Relaxed crystal structures

Si2NCl7 (P1), relaxed in r2SCAN+D4:
{"group": "P1", "cell": {"a": 7.251, "b": 6.071, "c": 9.63, "alpha": 58.28, "beta": 112.23, "gamma": 79.24}, "sites": [["N", "1a", 0, 0, 0], ["Cl", "1a", 0.2253, 0.0746, 0.0532], ["Si", "1a", 0.9072, 0.9086, 0.1542], ["Si", "1a", 0.8677, 0.1296, 0.761], ["Cl", "1a", 0.1414, 0.8025, 0.4077], ["Cl", "1a", 0.6063, 0.2593, 0.016], ["Cl", "1a", 0.8567, 0.5608, 0.2172], ["Cl", "1a", 0.6053, 0.0431, 0.7026], ["Cl", "1a", 0.748, 0.5724, 0.5652], ["Cl", "1a", 1.0919, 0.9212, 0.7381]]}

Si3(NH3)Cl11N (R3), relaxed in r2SCAN+D4:
{"group": "R3", "cell": {"a": 10.825, "c": 15.848}, "sites": [["N", "3a", 0, 0, 0], ["Si", "9b", 0.1772, 0.1368, 0.0011], ["Cl", "9b", 0.2747, 0.1273, 0.1076], ["Cl", "9b", 0.2794, 0.1291, 0.8964], ["Cl", "9b", 0.1914, 0.3317, 0.0009], ["N", "3a", 0, 0, 0.4402], ["H", "9b", 0.062, 0.1013, 0.4198], ["Cl", "3a", 0, 0, 0.5846], ["Cl", "3a", 0, 0, 0.7183]]}

Si3(NH3)Cl11N (P3), relaxed in r2SCAN+D4:
{"group": "P3", "cell": {"a": 9.82, "c": 7.289}, "sites": [["N", "1a", 0, 0, 0], ["Si", "3d", 0.2042, 0.0909, -0.0137], ["Cl", "3d", 0.291, 0.0313, 0.2067], ["Cl", "3d", 0.2671, 0.0319, 0.7485], ["Cl", "3d", 0.3051, 0.3283, -0.0051], ["N", "1c", "2/3", "1/3", 0.2786], ["H", "3d", 0.5769, 0.3469, 0.2325], ["Cl", "1c", "2/3", "1/3", 0.5671], ["Cl", "1c", "2/3", "1/3", 0.8708]]}

Si3(NH3)Cl11N (P1), relaxed in r2SCAN+D4:
{"group": "P1", "cell": {"a": 6.191, "b": 8.478, "c": 8.759, "alpha": 83.94, "beta": 78.93, "gamma": 73.5}, "sites": [["N", "1a", 0, 0, 0], ["Si", "1a", 0.1313, 1.0901, 0.8331], ["Si", "1a", 0.8239, 0.1248, 1.1479], ["Si", "1a", 1.0657, 0.7869, 0.0291], ["Cl", "1a", 0.4772, 1.0127, 0.805], ["Cl", "1a", 1.0128, 0.2305, 1.2468], ["Cl", "1a", 0.6753, 0.9856, 0.317], ["Cl", "1a", 0.2871, 0.6761, 0.8443], ["Cl", "1a", 1.0292, 0.0446, 0.6395], ["Cl", "1a", 0.7876, 0.7, 0.0492], ["Cl", "1a", 0.0501, 0.3365, 0.8492], ["Cl", "1a", 0.5642, 0.294, 0.0658], ["Cl", "1a", 0.2178, 0.7112, 0.2192], ["N", "1a", -0.0803, 0.6549, 0.58], ["H", "1a", -0.1252, 0.683, 0.6933], ["H", "1a", 0.0816, 0.5773, 0.5584], ["H", "1a", -0.0942, 0.7586, 0.5093], ["Cl", "1a", 0.4404, 0.4034, 0.4925], ["Cl", "1a", 0.6916, 0.5367, 0.535]]}

Si3(NH3)Cl11N (R3), relaxed in r2SCAN+D4:
{"group": "R3", "cell": {"a": 10.51, "c": 16.234}, "sites": [["N", "3a", 0, 0, 0], ["Si", "9b", 0.1824, 0.1419, 0.0013], ["Cl", "9b", 0.2829, 0.1288, 0.1053], ["Cl", "9b", 0.2905, 0.1334, 0.9], ["Cl", "9b", 0.199, 0.3419, 0.0023], ["N", "3a", 0, 0, 0.7529], ["H", "9b", -0.0288, 0.8979, 0.7729], ["Cl", "3a", 0, 0, 0.6182], ["Cl", "3a", 0, 0, 0.4846]]}

SiNH2Cl6 (P1), relaxed in r2SCAN+D4:
{"group": "P1", "cell": {"a": 6.137, "b": 7.051, "c": 11.335, "alpha": 103.1, "beta": 90.44, "gamma": 100.3}, "sites": [["N", "1a", 0, 0, 0], ["N", "1a", 0.1177, 0.3973, 1.0037], ["Cl", "1a", 0.2574, 0.8744, 0.9497], ["Cl", "1a", 0.5516, 0.7132, 0.8797], ["Cl", "1a", 0.9362, 0.0154, 0.1484], ["Cl", "1a", 0.8597, 0.4618, -0.0151], ["H", "1a", 0.8624, 0.9148, 0.9475], ["H", "1a", 0.0457, 0.1479, 0.99], ["H", "1a", 0.215, 0.4555, 0.943], ["H", "1a", 0.1784, 0.4789, 1.0872], ["Si", "1a", 0.6075, 0.5588, 0.3419], ["Si", "1a", 0.8763, 0.2176, 0.6253], ["Cl", "1a", 0.5353, 0.6402, 0.5172], ["Cl", "1a", 0.4851, 0.7302, 0.2456], ["Cl", "1a", 0.9404, 0.5936, 0.3294], ["Cl", "1a", 0.467, 0.2731, 0.2715], ["Cl", "1a", -0.0648, 0.1276, 0.4474], ["Cl", "1a", 1.0352, 0.4998, 0.6858], ["Cl", "1a", 0.5479, 0.1947, 0.6467], ["Cl", "1a", -0.002, 0.0393, 0.7162]]}

Si2N2H3Cl13 (P1), relaxed in r2SCAN+D4:
{"group": "P1", "cell": {"a": 6.066, "b": 6.827, "c": 12.248, "alpha": 96.92, "beta": 97.85, "gamma": 78.89}, "sites": [["N", "1a", 0, 0, 0], ["N", "1a", 0.143, 0.3507, 0.0183], ["Cl", "1a", 0.2942, 0.7748, -0.0206], ["Cl", "1a", 0.5857, 0.5329, -0.0476], ["Cl", "1a", 0.8836, -0.0136, 0.1195], ["Cl", "1a", 0.8032, 0.9954, 0.8836], ["Cl", "1a", 0.2473, 0.3999, 0.1563], ["H", "1a", 0.0554, 0.1447, 0.0068], ["H", "1a", 0.2718, 0.3614, 0.9749], ["H", "1a", 0.0164, 0.4691, 1.0021], ["Si", "1a", 0.5943, 0.7613, 0.3923], ["Si", "1a", 0.2329, 0.2506, 0.6518], ["Cl", "1a", 0.777, 0.781, 0.543], ["Cl", "1a", 0.5461, 1.028, 0.3279], ["Cl", "1a", 0.2925, 0.6912, 0.409], ["Cl", "1a", 0.7603, 0.5473, 0.2897], ["Cl", "1a", 0.0513, 0.2275, 0.5012], ["Cl", "1a", 0.0549, 0.4594, 0.7538], ["Cl", "1a", 0.5279, 0.3342, 0.6373], ["Cl", "1a", 0.2942, -0.0166, 0.7165]]}

SiNHCl7 (P1), relaxed in r2SCAN+D4:
{"group": "P1", "cell": {"a": 6.968, "b": 6.888, "c": 11.999, "alpha": 88.37, "beta": 102.97, "gamma": 65.38}, "sites": [["N", "1a", 0, 0, 0], ["N", "1a", 0.1305, 0.3671, -0.0168], ["Cl", "1a", 0.3592, 0.7544, 0.9955], ["Cl", "1a", 0.6824, 0.549, 1.0056], ["Cl", "1a", 0.963, 0.9517, 0.1347], ["Cl", "1a", 0.7917, 0.0022, 0.8884], ["Cl", "1a", 0.3961, 0.2405, 0.0732], ["Cl", "1a", 0.133, 0.3598, 0.8373], ["H", "1a", -0.0125, 0.1547, -0.0058], ["H", "1a", 1.0872, 0.5265, -0.009], ["Si", "1a", 0.8564, 0.489, 0.3691], ["Si", "1a", 0.3297, 0.8053, 0.6047], ["Cl", "1a", 0.9535, 0.4995, 0.5401], ["Cl", "1a", 0.6605, 0.7922, 0.2882], ["Cl", "1a", 0.1203, 0.3594, 0.3047], ["Cl", "1a", 0.6903, 0.3065, 0.3467], ["Cl", "1a", 0.2467, 0.7917, 0.4333], ["Cl", "1a", 0.5186, 0.5052, 0.6903], ["Cl", "1a", 0.4978, 0.987, 0.6311], ["Cl", "1a", 0.0575, 0.9427, 0.661]]}

SiNHCl7 (P1), relaxed in r2SCAN+rVV10:
{"group": "P1", "cell": {"a": 6.912, "b": 6.786, "c": 11.801, "alpha": 88.8, "beta": 102.65, "gamma": 65.29}, "sites": [["N", "1a", 0, 0, 0], ["N", "1a", 0.1402, 0.3708, -0.0084], ["Cl", "1a", 0.3646, 0.7543, 0.9954], ["Cl", "1a", 0.6935, 0.5489, 1.0103], ["Cl", "1a", 0.9664, 0.9421, 0.1367], ["Cl", "1a", 0.7889, 0.0055, 0.8871], ["Cl", "1a", 0.4093, 0.2378, 0.0791], ["Cl", "1a", 0.1367, 0.3614, 0.8424], ["H", "1a", -0.0144, 0.1577, -0.0026], ["H", "1a", 1.1018, 0.5321, 0], ["Si", "1a", 0.8609, 0.4836, 0.374], ["Si", "1a", 0.3333, 0.8095, 0.6061], ["Cl", "1a", 0.9587, 0.5033, 0.5465], ["Cl", "1a", 0.6609, 0.7881, 0.2904], ["Cl", "1a", 0.1259, 0.3503, 0.3066], ["Cl", "1a", 0.6975, 0.2946, 0.3562], ["Cl", "1a", 0.2503, 0.7847, 0.4333], ["Cl", "1a", 0.5266, 0.5096, 0.696], ["Cl", "1a", 0.4984, 0.9983, 0.6273], ["Cl", "1a", 0.0591, 0.9508, 0.6645]]}

Si2N2H3Cl13 (P1), relaxed in r2SCAN+rVV10:
{"group": "P1", "cell": {"a": 7.097, "b": 6.862, "c": 11.028, "alpha": 91.27, "beta": 101.51, "gamma": 62.21}, "sites": [["N", "1a", 0, 0, 0], ["N", "1a", 0.1687, 0.3172, 0.0622], ["Cl", "1a", 0.3319, 0.7704, 1.0179], ["Cl", "1a", 0.6804, 0.5345, 1.0362], ["H", "1a", 0.9856, 1.1094, 0.0665], ["Cl", "1a", 0.8452, -0.1276, 1.013], ["Cl", "1a", 0.4286, 0.2098, 0.1584], ["Cl", "1a", 0.1831, 0.319, 0.9045], ["H", "1a", -0.055, 0.0836, -0.0856], ["H", "1a", 1.1028, 0.4828, 0.075], ["Si", "1a", 0.8905, 0.41, 0.3927], ["Si", "1a", 0.668, 1.009, 0.6555], ["Cl", "1a", 0.994, 0.3349, 0.5788], ["Cl", "1a", 0.5631, 0.5868, 0.3515], ["Cl", "1a", 0.0251, 0.5871, 0.3386], ["Cl", "1a", 0.5692, 0.0837, 0.4701], ["Cl", "1a", -0.0083, 1.1208, 0.3102], ["Cl", "1a", 0.5749, 0.2929, 0.7423], ["Cl", "1a", 0.5353, 0.831, 0.7096], ["Cl", "1a", -0.0022, 0.835, 0.7019]]}

SiNHCl7 (P1), relaxed in r2SCAN+rVV10:
{"group": "P1", "cell": {"a": 7.217, "b": 7.311, "c": 11.006, "alpha": 89.35, "beta": 109.4, "gamma": 73.03}, "sites": [["N", "1a", 0, 0, 0], ["N", "1a", 0.1734, 0.2762, -0.0595], ["Cl", "1a", 0.2999, 0.8074, 0.0078], ["Cl", "1a", 0.5947, 0.6123, 0.0147], ["Cl", "1a", 0.8368, 0.8752, 0.0131], ["H", "1a", 1.0211, 0.0838, 0.0736], ["H", "1a", 0.9332, 0.0846, 0.9131], ["Cl", "1a", 0.2737, 0.3309, 0.1016], ["Cl", "1a", 0.3599, 0.2545, 0.8676], ["Cl", "1a", -0.0479, 0.4727, -0.1461], ["Si", "1a", 0.8775, 0.3806, 0.3727], ["Si", "1a", 0.6297, -0.04, 0.5876], ["Cl", "1a", 0.041, 0.264, 0.5591], ["Cl", "1a", 0.586, 0.533, 0.3576], ["Cl", "1a", 0.0192, 0.5523, 0.3206], ["Cl", "1a", -0.1347, 0.1628, 0.2605], ["Cl", "1a", 0.4545, 0.0486, 0.3988], ["Cl", "1a", 0.635, 0.1973, 0.6824], ["Cl", "1a", 0.5094, 0.7949, 0.6678], ["Cl", "1a", 0.9219, 0.8109, 0.6038]]}

Si2N2H3Cl13 (P1), relaxed in r2SCAN+rVV10:
{"group": "P1", "cell": {"a": 6.786, "b": 6.381, "c": 12.524, "alpha": 86.57, "beta": 113.62, "gamma": 74.04}, "sites": [["N", "1a", 0, 0, 0], ["N", "1a", 0.0328, 0.4082, -0.0453], ["Cl", "1a", 0.3341, 0.7594, 1.0204], ["Cl", "1a", 0.649, 0.5372, 1.0417], ["Cl", "1a", 0.9625, 0.9565, 0.127], ["Cl", "1a", 0.7646, 0.0056, 0.8719], ["Cl", "1a", 0.1851, 0.3422, -0.1295], ["H", "1a", -0.1154, 0.53, 0.8997], ["H", "1a", 0.0083, 0.165, -0.0095], ["H", "1a", 1.1242, 0.4812, 0.0182], ["Si", "1a", 0.4902, 0.2864, 0.3421], ["Si", "1a", 0.3059, 0.6956, 0.6057], ["Cl", "1a", 1.1912, 0.4334, 0.5978], ["Cl", "1a", 0.538, 1.1139, 0.2191], ["Cl", "1a", 0.1524, 0.404, 0.2948], ["Cl", "1a", 0.6148, 0.541, 0.3481], ["Cl", "1a", 0.1524, 0.8947, 0.4435], ["Cl", "1a", 0.6467, 0.5826, 0.6577], ["Cl", "1a", 0.6503, 1.0843, 0.5038], ["Cl", "1a", 0.2421, 0.8684, 0.7247]]}

Si2N2H3Cl13 (P1), relaxed in r2SCAN+D4:
{"group": "P1", "cell": {"a": 6.827, "b": 6.453, "c": 12.684, "alpha": 86.61, "beta": 113.53, "gamma": 74.7}, "sites": [["N", "1a", 0, 0, 0], ["N", "1a", 0.0282, 0.4075, -0.0474], ["Cl", "1a", 0.3323, 0.7606, 1.0203], ["Cl", "1a", 0.641, 0.5418, 1.0409], ["Cl", "1a", 0.9599, 0.9629, 0.1251], ["Cl", "1a", 0.7677, 0.0013, 0.8742], ["Cl", "1a", 0.1717, 0.3479, -0.1344], ["H", "1a", -0.1197, 0.5254, 0.9004], ["H", "1a", 0.0083, 0.1625, -0.0104], ["H", "1a", 1.1204, 0.4809, 0.0143], ["Si", "1a", 0.4846, 0.2946, 0.3405], ["Si", "1a", 0.2983, 0.7027, 0.6046], ["Cl", "1a", 1.1858, 0.4413, 0.5968], ["Cl", "1a", 0.5355, 1.1224, 0.2203], ["Cl", "1a", 0.15, 0.4074, 0.2928], ["Cl", "1a", 0.6084, 0.5476, 0.3465], ["Cl", "1a", 0.1478, 0.8962, 0.4447], ["Cl", "1a", 0.6357, 0.5968, 0.6565], ["Cl", "1a", 0.6402, 1.0988, 0.5], ["Cl", "1a", 0.2321, 0.8734, 0.7213]]}

Si2N2H3Cl13 (P1), relaxed in PBE+D3:
{"group": "P1", "cell": {"a": 6.529, "b": 6.525, "c": 13.028, "alpha": 86.81, "beta": 112.47, "gamma": 79.09}, "sites": [["N", "1a", 0, 0, 0], ["N", "1a", 0.0273, 0.3973, -0.0567], ["Cl", "1a", 0.3184, 0.7739, 1.0168], ["Cl", "1a", 0.6217, 0.5499, 1.0328], ["Cl", "1a", 0.9515, 0.9809, 0.122], ["Cl", "1a", 0.7649, -0.0226, 0.8814], ["Cl", "1a", 0.1231, 0.3671, -0.1647], ["H", "1a", -0.1283, 0.5021, 0.9079], ["H", "1a", 0.0156, 0.1615, -0.0149], ["H", "1a", 1.1362, 0.4756, -0.0024], ["Si", "1a", 0.4584, 0.3481, 0.3358], ["Si", "1a", 0.2601, 0.7311, 0.5951], ["Cl", "1a", 1.1563, 0.4548, 0.5868], ["Cl", "1a", 0.5277, 1.1702, 0.2242], ["Cl", "1a", 0.1156, 0.4265, 0.2885], ["Cl", "1a", 0.5776, 0.6143, 0.3365], ["Cl", "1a", 0.1118, 0.9074, 0.4408], ["Cl", "1a", 0.6047, 0.6679, 0.6466], ["Cl", "1a", 0.6109, 1.1789, 0.4921], ["Cl", "1a", 0.1734, 0.8923, 0.7071]]}
